Relaxed structures from a DFT study of Si on In's site at the P core of the 90° Shockley partial in InP (F-43m)

They can include metastable forms and reference structures, such as a clean host or a free molecule. Learned potentials proposed many of the starting structures, and made any amorphous part.

The defect in the dipole's cell (In287P288Si, charge +1), relaxed in r2SCAN:
576
Lattice="20.4103 -20.5032 0.021 22.9027 20.5032 -0.0398 0 0 16.707" pbc="T T T"
P 11.42 -10.669 0.021
In 28.268 -9.835 0.006
P 28.303 -7.278 0.008
In 8.952 -6.366 0.016
P 30.791 -3.869 0.018
P 37.688 -3.93 -0.001
P 8.852 -3.811 0.015
In 3.962 -2.98 0.005
In 18.93 -2.982 -0.001
In 26.099 -2.959 -0.004
P 19.363 -0.448 -0.006
In 1.106 0.425 0.002
In 8.183 0.405 0.034
P 36.878 2.936 -0.011
P 22.07 2.992 -0.008
In 17.376 3.903 -0.003
In 24.486 3.867 -0.011
P 31.886 6.348 0.035
P 17.44 6.447 0.007
P 24.599 6.42 -0.005
In 19.832 7.283 -0.002
In 27.022 7.262 -0.001
In 34.308 7.251 -0.009
P 19.839 9.835 0.006
P 27.054 9.822 -0.005
In 15.032 10.63 0.024
In 22.236 10.693 -0.008
In 29.474 10.683 0.007
P 29.44 13.246 -0.014
P 22.175 13.251 -0.014
In 17.353 14.026 -0.02
In 24.584 14.103 -0.02
In 19.638 17.493 -0.033
P 3.53 -0.442 0.064
In 31.868 3.768 0.105
P 14.948 13.179 0.053
In 14.543 0.601 0.197
In 33.191 -3.081 0.298
P 33.929 -0.615 0.898
In 12.054 0.599 1.463
P 36.001 -0.627 1.74
P 12.756 -3.715 1.929
In 12.678 -6.295 2.031
P 30.054 -0.507 2.004
In 25.386 0.446 1.994
In 40.846 0.449 2.036
P 11.424 3.044 2.012
In 6.751 3.89 2.031
In 13.778 3.963 2.041
In 9.059 7.272 2.032
In 23.222 17.508 2.048
P 22.836 20.054 2.044
P 17.622 -17.507 2.087
In 20.034 -16.648 2.093
P 19.911 -14.094 2.092
P 27.078 -14.065 2.068
In 15.034 -13.262 2.097
In 22.317 -13.243 2.091
P 15.042 -10.683 2.092
P 22.285 -10.685 2.088
P 29.446 -10.686 2.082
In 31.849 -9.895 2.084
In 10.218 -9.762 2.115
In 17.47 -9.82 2.093
In 24.681 -9.825 2.092
P 31.832 -7.355 2.059
P 17.533 -7.253 2.096
P 24.728 -7.269 2.086
P 10.236 -7.176 2.102
In 19.962 -6.403 2.085
In 27.121 -6.422 2.095
P 27.23 -3.866 2.078
P 5.22 -3.818 2.106
P 20.105 -3.843 2.096
In 36.517 -3.136 2.103
In 22.526 -2.968 2.08
In 29.621 -3.042 2.104
In 7.644 -2.916 2.141
In 15.281 -2.92 2.061
P 15.904 -0.431 2.12
P 22.949 -0.429 2.058
In 4.78 0.426 2.131
In 18.277 0.429 2.11
P 4.388 2.974 2.07
P 18.505 2.987 2.086
P 25.711 2.99 2.061
In 35.549 3.725 2.077
In 28.168 3.813 2.067
In 20.897 3.856 2.086
P 35.511 6.32 2.067
P 21.002 6.414 2.089
P 28.248 6.381 2.079
P 13.825 6.504 2.069
In 30.68 7.235 2.128
In 16.237 7.27 2.091
In 23.404 7.281 2.086
P 16.23 9.818 2.111
P 23.433 9.84 2.085
P 30.709 9.817 2.094
In 18.625 10.666 2.091
In 25.847 10.694 2.083
P 18.553 13.219 2.083
P 25.806 13.256 2.074
In 20.949 14.084 2.071
In 28.225 14.125 2.077
P 20.832 16.641 2.056
In 34.214 -6.539 2.216
P 33.036 2.883 2.248
P 7.235 -0.376 2.252
P 34.169 -4.003 2.412
In 32.352 0.42 2.649
P 12.318 -0.414 3.854
In 28.833 0.426 4.038
In 37.089 0.432 3.99
In 11.645 -2.881 4.088
P 26.45 -0.441 4.131
P 39.563 -0.437 4.054
In 1.131 0.43 4.149
P 14.912 2.997 4.12
P 36.85 2.973 4.147
P 7.873 3.104 4.141
In 39.291 3.842 4.129
In 10.263 3.936 4.111
P 10.253 6.48 4.12
P 24.431 16.645 4.141
In 19.638 17.527 4.132
P 21.224 -17.521 4.18
In 23.625 -16.665 4.183
P 16.277 -14.102 4.179
P 23.502 -14.11 4.179
In 25.896 -13.258 4.173
In 18.698 -13.245 4.179
P 11.426 -10.677 4.194
P 18.679 -10.685 4.178
P 25.85 -10.704 4.175
In 28.243 -9.881 4.171
In 13.841 -9.763 4.172
In 21.091 -9.832 4.177
P 21.148 -7.272 4.176
P 28.254 -7.337 4.177
P 13.873 -7.179 4.151
In 30.661 -6.595 4.189
In 16.326 -6.361 4.183
In 23.548 -6.403 4.173
In 9.032 -6.237 4.193
P 30.65 -4.075 4.169
P 37.701 -3.902 4.204
P 16.438 -3.797 4.19
P 23.691 -3.847 4.168
P 9.066 -3.63 4.199
In 3.935 -2.994 4.184
In 18.905 -2.964 4.18
In 26.091 -2.984 4.164
P 3.533 -0.451 4.174
P 19.366 -0.433 4.236
In 14.71 0.418 4.194
In 21.794 0.436 4.178
P 29.362 2.941 4.182
P 22.09 2.987 4.166
In 17.305 3.839 4.163
In 24.506 3.855 4.155
P 17.397 6.401 4.181
P 24.618 6.417 4.165
P 31.884 6.352 4.242
In 34.314 7.241 4.163
In 12.645 7.298 4.169
In 19.795 7.255 4.173
In 27.04 7.271 4.167
P 12.63 9.842 4.175
P 19.814 9.813 4.178
P 27.083 9.841 4.165
In 15.042 10.617 4.213
In 22.214 10.678 4.171
In 29.504 10.729 4.174
P 22.151 13.236 4.163
P 29.509 13.311 4.158
In 17.38 14.045 4.189
In 24.561 14.089 4.157
In 31.854 3.776 4.329
P 15.008 13.157 4.264
In 8.357 0.585 4.382
In 32.932 -3.118 4.486
P 32.257 -0.636 5.125
In 10.843 0.589 5.653
P 30.18 -0.638 5.95
P 36.125 -0.498 6.134
In 40.819 0.433 6.146
In 29.583 -3.128 6.234
In 25.362 0.46 6.248
P 11.429 3.041 6.176
In 20.887 3.842 6.247
In 13.812 3.879 6.228
In 9.06 7.268 6.22
In 23.402 7.267 6.249
P 25.796 13.238 6.24
In 28.214 14.102 6.239
P 20.827 16.652 6.226
In 23.219 17.52 6.227
P 22.846 20.07 6.193
P 17.599 -17.518 6.261
In 20.018 -16.662 6.266
P 19.901 -14.104 6.27
P 27.078 -14.07 6.274
In 22.309 -13.253 6.268
In 15.077 -13.217 6.269
P 15.059 -10.651 6.257
P 22.277 -10.693 6.268
P 29.447 -10.686 6.259
In 31.844 -9.874 6.294
In 10.221 -9.765 6.281
In 17.486 -9.809 6.266
In 24.673 -9.833 6.258
P 24.714 -7.278 6.266
P 31.831 -7.332 6.338
P 10.236 -7.179 6.278
P 17.546 -7.25 6.261
In 19.973 -6.402 6.271
In 27.109 -6.449 6.26
In 12.677 -6.297 6.263
P 27.194 -3.898 6.264
P 5.199 -3.847 6.262
P 20.114 -3.847 6.259
P 12.744 -3.712 6.269
In 22.534 -2.977 6.262
In 36.51 -3.043 6.274
In 7.612 -2.923 6.264
In 15.249 -2.905 6.299
P 6.989 -0.434 6.316
P 22.959 -0.44 6.265
In 4.62 0.42 6.296
In 18.119 0.435 6.306
P 4.378 2.979 6.257
P 18.482 2.982 6.252
P 25.693 3.001 6.256
In 28.136 3.841 6.251
In 6.752 3.881 6.257
In 35.642 3.85 6.278
P 13.819 6.444 6.252
P 20.997 6.403 6.255
P 28.238 6.402 6.265
P 35.561 6.408 6.254
In 16.221 7.253 6.274
In 30.667 7.264 6.307
P 16.225 9.806 6.305
P 23.43 9.827 6.253
P 30.704 9.837 6.27
In 18.623 10.653 6.27
In 25.844 10.678 6.25
P 18.56 13.205 6.28
In 20.95 14.092 6.253
In 34.224 -6.527 6.371
P 15.658 -0.367 6.414
P 33.222 2.944 6.43
P 34.194 -3.984 6.48
In 33.849 0.473 6.812
P 10.573 -0.434 8.029
In 29.137 0.405 8.208
In 37.364 0.409 8.166
In 25.89 -13.208 8.345
P 25.869 -10.657 8.348
In 28.268 -9.833 8.336
P 13.901 -7.227 8.328
P 16.486 -3.836 8.345
In 26.105 -2.956 8.343
In 11.27 -2.903 8.259
P 39.745 -0.455 8.279
P 19.363 -0.448 8.344
P 26.645 -0.435 8.266
In 21.764 0.445 8.327
P 29.398 2.949 8.321
P 36.88 2.938 8.345
P 7.932 2.984 8.324
P 22.071 2.992 8.341
P 14.998 3.116 8.332
In 10.292 3.894 8.275
In 17.375 3.902 8.347
In 24.486 3.867 8.339
In 39.296 3.857 8.324
P 10.252 6.446 8.302
P 24.599 6.421 8.346
In 12.64 7.284 8.343
In 19.832 7.283 8.347
In 34.309 7.253 8.346
P 27.054 9.822 8.346
In 22.236 10.693 8.343
P 29.439 13.246 8.337
P 22.175 13.251 8.336
In 24.584 14.103 8.33
P 24.452 16.659 8.314
In 19.636 17.493 8.322
P 21.215 -17.522 8.356
In 23.613 -16.661 8.361
P 16.284 -14.087 8.362
P 23.508 -14.1 8.357
In 18.706 -13.233 8.362
P 11.42 -10.668 8.376
P 18.684 -10.671 8.36
In 13.847 -9.796 8.352
In 21.099 -9.819 8.36
P 21.17 -7.258 8.368
P 28.303 -7.276 8.353
In 8.952 -6.367 8.368
In 16.341 -6.39 8.35
In 23.584 -6.398 8.373
In 30.681 -6.422 8.423
P 30.795 -3.869 8.36
P 37.684 -3.928 8.354
P 8.851 -3.812 8.368
P 23.705 -3.837 8.357
In 3.963 -2.98 8.359
In 18.93 -2.982 8.35
P 3.53 -0.442 8.42
In 1.106 0.426 8.355
In 8.183 0.406 8.389
P 17.44 6.447 8.355
P 31.886 6.353 8.393
In 27.022 7.261 8.353
P 12.619 9.845 8.377
P 19.839 9.834 8.354
In 15.03 10.634 8.396
In 29.474 10.684 8.36
In 17.352 14.028 8.369
In 14.542 0.601 8.546
In 31.868 3.774 8.468
P 14.945 13.184 8.477
In 33.194 -3.073 8.626
P 33.936 -0.613 9.245
In 12.054 0.596 9.816
P 36.005 -0.624 10.093
P 12.754 -3.717 10.281
In 25.38 0.45 10.343
P 17.626 -17.504 10.442
In 20.039 -16.644 10.448
P 19.919 -14.089 10.447
P 27.08 -14.056 10.42
In 22.326 -13.236 10.446
P 15.041 -10.684 10.447
P 22.301 -10.677 10.445
P 29.442 -10.683 10.423
In 17.468 -9.819 10.449
In 24.698 -9.818 10.444
In 19.954 -6.4 10.447
In 27.184 -6.408 10.45
In 12.676 -6.295 10.383
P 27.23 -3.859 10.441
In 22.52 -2.961 10.433
In 15.28 -2.922 10.412
P 30.062 -0.556 10.378
P 22.943 -0.423 10.411
In 40.849 0.451 10.391
P 4.39 2.979 10.424
P 11.424 3.042 10.365
P 18.505 2.985 10.435
P 25.707 2.993 10.416
In 35.547 3.72 10.432
In 28.163 3.816 10.427
In 6.753 3.895 10.385
In 13.784 3.946 10.398
In 20.897 3.856 10.435
P 35.509 6.316 10.422
P 21.004 6.413 10.438
P 28.246 6.383 10.435
P 13.839 6.484 10.432
In 9.063 7.269 10.383
In 16.247 7.26 10.446
In 23.405 7.281 10.437
P 23.436 9.84 10.435
P 30.708 9.818 10.449
In 18.639 10.66 10.446
In 25.848 10.696 10.434
P 18.576 13.213 10.446
P 25.809 13.257 10.424
In 20.966 14.086 10.427
In 28.227 14.126 10.429
P 20.835 16.642 10.41
In 23.225 17.512 10.402
P 22.84 20.059 10.401
In 15.033 -13.263 10.451
In 31.827 -9.87 10.495
In 10.217 -9.762 10.469
P 17.527 -7.252 10.453
P 24.784 -7.261 10.467
P 10.234 -7.176 10.455
P 5.221 -3.817 10.459
P 20.101 -3.84 10.451
In 29.634 -3.102 10.455
In 36.52 -3.13 10.458
In 7.645 -2.915 10.494
P 15.903 -0.434 10.469
In 4.781 0.43 10.485
In 18.276 0.428 10.46
In 30.678 7.238 10.484
P 16.247 9.808 10.466
In 34.181 -6.522 10.624
P 7.235 -0.376 10.606
P 33.034 2.869 10.605
P 31.72 -7.276 10.662
P 34.161 -3.991 10.754
In 32.357 0.399 11.001
P 12.319 -0.416 12.207
In 37.09 0.432 12.344
In 11.644 -2.883 12.441
P 39.564 -0.437 12.408
In 28.827 0.411 12.385
P 21.236 -17.509 12.534
In 23.637 -16.646 12.536
P 16.279 -14.102 12.533
P 23.526 -14.085 12.533
In 18.701 -13.243 12.532
In 25.922 -13.222 12.526
P 11.423 -10.681 12.548
P 18.684 -10.682 12.531
P 25.902 -10.651 12.529
In 13.837 -9.765 12.526
In 21.097 -9.827 12.53
In 28.311 -9.848 12.525
P 21.158 -7.268 12.529
P 28.496 -7.251 12.533
P 13.866 -7.181 12.505
Si 30.66 -6.537 12.548
In 16.317 -6.36 12.537
In 23.559 -6.397 12.527
In 9.031 -6.237 12.547
P 30.652 -4.268 12.537
P 16.432 -3.796 12.544
P 23.684 -3.842 12.521
In 3.938 -2.991 12.537
In 18.898 -2.961 12.532
In 26.078 -2.973 12.518
P 3.536 -0.448 12.528
P 26.439 -0.435 12.484
In 1.136 0.44 12.504
In 14.713 0.406 12.547
In 21.787 0.441 12.531
P 29.358 2.927 12.537
P 14.919 2.981 12.473
P 22.085 2.991 12.519
P 36.852 2.971 12.501
P 7.873 3.106 12.495
In 17.31 3.831 12.516
In 39.293 3.843 12.483
In 10.265 3.934 12.464
In 24.501 3.859 12.508
P 17.408 6.391 12.534
P 24.616 6.42 12.518
P 10.255 6.481 12.473
In 19.804 7.249 12.526
In 34.311 7.236 12.517
In 12.653 7.277 12.522
In 27.037 7.277 12.519
P 12.651 9.825 12.528
P 19.827 9.806 12.531
P 27.081 9.846 12.518
In 22.224 10.677 12.524
In 29.503 10.731 12.528
P 22.167 13.235 12.516
P 29.509 13.312 12.512
In 17.399 14.046 12.542
In 24.573 14.091 12.51
P 24.435 16.647 12.495
In 19.641 17.528 12.486
P 37.703 -3.904 12.556
P 9.066 -3.63 12.552
P 19.36 -0.43 12.589
P 31.88 6.345 12.596
In 15.064 10.603 12.565
P 15.027 13.145 12.617
In 8.358 0.586 12.735
In 31.848 3.768 12.681
In 32.934 -3.179 12.843
P 32.246 -0.702 13.462
In 10.843 0.588 14.006
P 30.165 -0.702 14.277
P 31.725 -7.256 14.448
P 36.123 -0.506 14.484
In 40.82 0.435 14.5
P 11.43 3.039 14.529
P 22.848 20.074 14.544
P 17.603 -17.516 14.614
In 20.022 -16.658 14.619
P 19.908 -14.099 14.622
P 27.08 -14.063 14.628
In 15.071 -13.223 14.621
In 22.317 -13.247 14.621
P 15.056 -10.656 14.609
P 22.291 -10.686 14.618
P 29.444 -10.685 14.626
In 31.824 -9.851 14.591
In 10.219 -9.767 14.635
In 17.482 -9.811 14.617
In 24.688 -9.827 14.613
P 17.539 -7.251 14.61
P 24.768 -7.273 14.593
P 10.233 -7.18 14.632
In 19.963 -6.401 14.615
In 27.17 -6.439 14.613
In 12.674 -6.298 14.617
P 27.186 -3.896 14.611
P 5.2 -3.847 14.616
P 20.107 -3.845 14.61
P 12.742 -3.713 14.623
In 29.585 -3.188 14.602
In 22.525 -2.97 14.613
In 36.516 -3.047 14.628
In 7.612 -2.922 14.618
P 22.95 -0.434 14.617
In 4.622 0.424 14.65
In 25.351 0.465 14.602
P 4.38 2.984 14.611
P 18.482 2.98 14.61
P 25.688 3.005 14.608
In 20.887 3.842 14.604
In 28.129 3.846 14.597
In 35.632 3.835 14.629
In 6.754 3.886 14.61
In 13.818 3.861 14.578
P 13.833 6.422 14.595
P 20.999 6.402 14.614
P 28.235 6.405 14.615
P 35.555 6.396 14.607
In 16.231 7.242 14.625
In 9.064 7.263 14.575
In 23.403 7.267 14.606
P 23.432 9.827 14.61
P 30.703 9.836 14.624
In 18.637 10.646 14.62
In 25.846 10.68 14.606
P 18.584 13.199 14.622
P 25.799 13.24 14.597
In 20.967 14.094 14.603
In 28.216 14.103 14.594
P 20.831 16.653 14.578
In 23.222 17.523 14.579
In 34.196 -6.517 14.672
In 15.247 -2.907 14.655
P 6.99 -0.433 14.669
In 18.118 0.434 14.663
In 30.665 7.263 14.66
P 16.243 9.793 14.654
P 34.195 -3.988 14.85
P 15.657 -0.369 14.771
P 33.212 2.912 14.774
In 33.836 0.436 15.158
P 10.573 -0.434 16.383
In 29.124 0.408 16.537
In 37.357 0.406 16.521
In 11.271 -2.902 16.614
P 39.741 -0.455 16.63
P 26.638 -0.437 16.612
In 10.292 3.893 16.628
P 21.215 -17.522 16.71
In 23.613 -16.661 16.715
P 16.283 -14.089 16.713
P 23.508 -14.101 16.711
In 18.704 -13.234 16.712
In 25.89 -13.209 16.703
P 18.683 -10.672 16.709
P 25.868 -10.657 16.706
In 13.846 -9.797 16.705
In 21.098 -9.82 16.707
P 21.168 -7.259 16.7
P 13.9 -7.228 16.681
In 16.341 -6.391 16.704
In 23.582 -6.399 16.691
In 30.681 -6.422 16.688
P 16.486 -3.836 16.701
P 23.701 -3.838 16.699
In 21.764 0.445 16.686
P 7.932 2.984 16.675
P 29.395 2.951 16.656
P 14.999 3.116 16.691
In 39.294 3.856 16.675
P 10.252 6.445 16.656
In 12.641 7.283 16.663
P 12.62 9.843 16.659
P 24.452 16.659 16.667
